Relaxed structures: P63/mmc Sr(0001) on P63/mmc Nb2AlC(0001)

7 cells of Sr(0001) on 13 of Nb2AlC(0001), with [1-540] along [7-5-20]; the film is strained by −1.3% and −1.3% in the plane and +0.2% along its normal. The learned potential PET-MAD placed the film on the substrate, for up to three pairs of terminations. DFT then relaxed up to 6 Å on each side of the interface, with the rest of the substrate held and the rest of the film rigid, and the same atoms of each slab alone.

The strained slab of P63/mmc Sr(0001) alone (Sr28), relaxed in r2SCAN+rVV10:
28
Lattice="-3.0966 10.7269 0 -7.7415 -8.0452 0 0 0 24" pbc="T T F"
Sr -6.977 -4.475 6.778
Sr -9.41 -1.027 6.778
Sr -5.208 -0.644 6.778
Sr -1.005 -0.261 6.778
Sr -7.641 2.804 6.778
Sr -3.438 3.187 6.778
Sr -5.871 6.635 6.778
Sr -6.763 -6.917 10.239
Sr -4.994 -3.086 10.239
Sr -7.427 0.362 10.239
Sr -3.224 0.745 10.239
Sr -5.657 4.193 10.239
Sr -1.455 4.576 10.239
Sr -3.888 8.024 10.239
Sr -6.984 -4.475 13.761
Sr -9.417 -1.027 13.761
Sr -5.215 -0.644 13.761
Sr -1.012 -0.261 13.761
Sr -7.648 2.804 13.761
Sr -3.445 3.187 13.761
Sr -5.878 6.635 13.761
Sr -6.76 -6.906 17.222
Sr -4.99 -3.075 17.222
Sr -7.423 0.373 17.222
Sr -3.221 0.756 17.222
Sr -5.654 4.204 17.222
Sr -1.451 4.587 17.222
Sr -3.884 8.035 17.222

The interface (Al26C26Nb52Sr28), relaxed in r2SCAN+rVV10:
132
Lattice="-3.0966 10.7269 0 -7.7415 -8.0452 0 0 0 38.4" pbc="T T F"
Nb -7.739 -6.259 6.722
Nb -6.191 -3.577 6.722
Nb -7.739 -0.895 6.722
Nb -4.642 -0.895 6.722
Nb -1.546 -0.895 6.722
Nb -9.287 1.787 6.722
Nb -6.191 1.787 6.722
Nb -3.094 1.787 6.722
Nb -7.739 4.468 6.722
Nb -4.642 4.468 6.722
Nb -1.546 4.468 6.722
Nb -6.191 7.15 6.722
Nb -3.094 7.15 6.722
C -6.19 -5.366 7.892
C -7.739 -2.684 7.892
C -4.642 -2.684 7.892
C -9.287 -0.003 7.892
C -6.19 -0.003 7.892
C -3.094 -0.003 7.892
C -10.835 2.679 7.892
C -7.739 2.679 7.892
C -4.642 2.679 7.892
C -1.546 2.679 7.892
C -6.19 5.361 7.892
C -3.094 5.361 7.892
C -4.642 8.043 7.892
Nb -7.737 -4.471 9.144
Nb -4.641 -4.471 9.144
Nb -9.285 -1.789 9.144
Nb -6.189 -1.789 9.144
Nb -3.092 -1.789 9.144
Nb -7.737 0.893 9.144
Nb -4.641 0.893 9.144
Nb -1.544 0.893 9.144
Nb -9.285 3.575 9.144
Nb -6.189 3.575 9.144
Nb -3.092 3.575 9.144
Nb -4.641 6.256 9.144
Nb -3.092 8.938 9.144
Al -7.741 -6.257 11.38
Al -6.193 -3.576 11.38
Al -7.741 -0.894 11.38
Al -4.645 -0.894 11.38
Al -1.548 -0.894 11.38
Al -9.29 1.788 11.38
Al -6.193 1.788 11.38
Al -3.097 1.788 11.38
Al -7.742 4.47 11.38
Al -4.645 4.47 11.38
Al -1.548 4.47 11.38
Al -6.193 7.151 11.38
Al -3.097 7.151 11.38
Nb -4.634 0.882 13.547
Nb -4.656 -4.479 13.645
Nb -9.301 -1.797 13.635
Nb -6.204 -1.829 13.595
Nb -3.087 -1.818 13.625
Nb -7.771 0.892 13.573
Nb -1.528 0.892 13.622
Nb -9.314 3.598 13.633
Nb -6.202 3.603 13.579
Nb -3.069 3.588 13.606
Nb -3.113 8.937 13.65
Nb -7.737 -4.481 13.653
Nb -4.641 6.268 13.652
C -6.212 -0.007 14.758
C -3.087 -0.015 14.822
C -7.751 2.711 14.816
C -4.631 2.681 14.773
C -6.204 -5.36 14.947
C -7.753 -2.696 14.894
C -4.651 -2.708 14.882
C -9.316 0.006 14.874
C -0.013 0.009 14.91
C -1.523 2.682 14.903
C -6.189 5.378 14.89
C -3.089 5.377 14.905
C -4.644 8.038 14.923
Nb -7.745 -0.875 16.046
Nb -4.678 -0.879 15.994
Nb -6.191 1.79 15.95
Nb -3.105 1.775 16.026
Nb -1.566 -0.899 16.145
Nb -9.266 1.809 16.08
Nb -4.639 4.433 16.063
Nb -7.72 4.474 16.137
Nb -7.742 -6.277 16.23
Nb -6.204 -3.556 16.18
Nb -1.562 4.468 16.166
Nb -6.192 7.157 16.176
Nb -3.1 7.16 16.194
Al -4.742 0.902 18.086
Al -7.578 0.97 18.172
Al -6.073 3.335 18.243
Al -6.245 -1.538 18.288
Al -3.172 3.321 18.333
Al -9.083 -1.718 18.443
Al -3.483 -1.615 18.368
Al -1.828 0.839 18.42
Al -7.843 -4.446 18.547
Al -4.708 -4.4 18.499
Al -8.955 3.537 18.486
Al -4.682 5.883 18.456
Al -2.93 9.361 18.457
Sr -4.88 8.148 20.87
Sr -2.504 4.77 21.149
Sr -7.796 -6.743 21.158
Sr -6.116 -2.934 21.2
Sr -8.571 0.584 21.16
Sr -4.244 0.89 21.18
Sr -6.707 4.504 21.173
Sr -4.059 -1.513 24.74
Sr -4.727 5.795 24.748
Sr -5.847 -5.339 24.821
Sr -8.271 -1.869 24.791
Sr -6.503 1.95 24.759
Sr -2.308 2.343 24.791
Sr -2.981 9.601 24.755
Sr -7.846 -6.715 28.336
Sr -6.076 -2.884 28.336
Sr -8.509 0.564 28.336
Sr -4.307 0.947 28.336
Sr -6.74 4.395 28.336
Sr -2.537 4.779 28.336
Sr -4.97 8.226 28.336
Sr -5.852 -5.315 31.796
Sr -8.285 -1.867 31.796
Sr -4.082 -1.484 31.796
Sr -6.515 1.964 31.796
Sr -2.313 2.347 31.796
Sr -4.746 5.795 31.796
Sr -2.976 9.626 31.796
